Relaxed structures from a DFT study of the reaction CH4* → CH3* + H* on Rh(111) precovered with 4.0 CHC per nm²

They can include metastable forms and reference structures, such as a clean host or a free molecule. Learned potentials proposed many of the starting structures, and made any amorphous part.

A slab (C8H4Rh64), relaxed in rev-vdW-DF2 with the first 32 atoms held:
76
Lattice="10.7803 0 0 -5.3901 9.336 0 0 0 25" pbc="T T F"
Rh 0 1.556 6
Rh 2.695 1.556 6
Rh 5.39 1.556 6
Rh 8.085 1.556 6
Rh -1.347 3.89 6
Rh 1.347 3.89 6
Rh 4.043 3.89 6
Rh 6.738 3.89 6
Rh -2.695 6.224 6
Rh 0 6.224 6
Rh 2.695 6.224 6
Rh 5.39 6.224 6
Rh -4.043 8.558 6
Rh -1.348 8.558 6
Rh 1.348 8.558 6
Rh 4.043 8.558 6
Rh 1.347 0.778 8.2
Rh 4.043 0.778 8.2
Rh 6.738 0.778 8.2
Rh 9.433 0.778 8.2
Rh 0 3.112 8.2
Rh 2.695 3.112 8.2
Rh 5.39 3.112 8.2
Rh 8.085 3.112 8.2
Rh -1.347 5.446 8.2
Rh 1.347 5.446 8.2
Rh 4.043 5.446 8.2
Rh 6.738 5.446 8.2
Rh -2.695 7.78 8.2
Rh 0 7.78 8.2
Rh 2.695 7.78 8.2
Rh 5.39 7.78 8.2
Rh 8.076 0.005 10.35
Rh -4.041 7.001 10.337
Rh 2.704 0.009 10.384
Rh 5.394 0.014 10.358
Rh 10.77 0.007 10.36
Rh 1.35 2.348 10.363
Rh 4.056 2.326 10.353
Rh 6.728 2.323 10.358
Rh -1.352 2.357 10.367
Rh -2.69 4.676 10.388
Rh -0.005 4.671 10.39
Rh 2.684 4.658 10.363
Rh 5.386 4.656 10.384
Rh -1.352 6.994 10.388
Rh 1.325 6.994 10.367
Rh 4.032 7.007 10.36
Rh 8.189 1.492 12.548
Rh -0.001 1.592 12.537
Rh 6.736 3.919 12.534
Rh 2.663 6.206 12.538
Rh -1.374 8.545 12.534
Rh 1.455 8.5 12.548
Rh 2.665 1.552 12.583
Rh 1.296 3.919 12.629
Rh 4.031 3.917 12.584
Rh 5.287 6.169 12.561
Rh 4.066 8.544 12.643
Rh -4.047 8.674 12.561
Rh -1.371 3.89 12.697
Rh -2.732 6.245 12.675
Rh -0.012 6.244 12.698
Rh 5.505 1.489 13.44
C 6.66 7.046 13.768
C 7.143 2.466 13.936
C 0.088 8.918 13.936
C 3.893 2.42 13.976
C 2.705 3.103 14.128
C 5.488 7.724 14.1
C 8.012 3.509 14.209
C -0.381 7.644 14.209
H 2.207 3.388 15.062
H 8.148 4.054 15.149
H -0.787 7.255 15.149
H 5.1 7.95 15.099
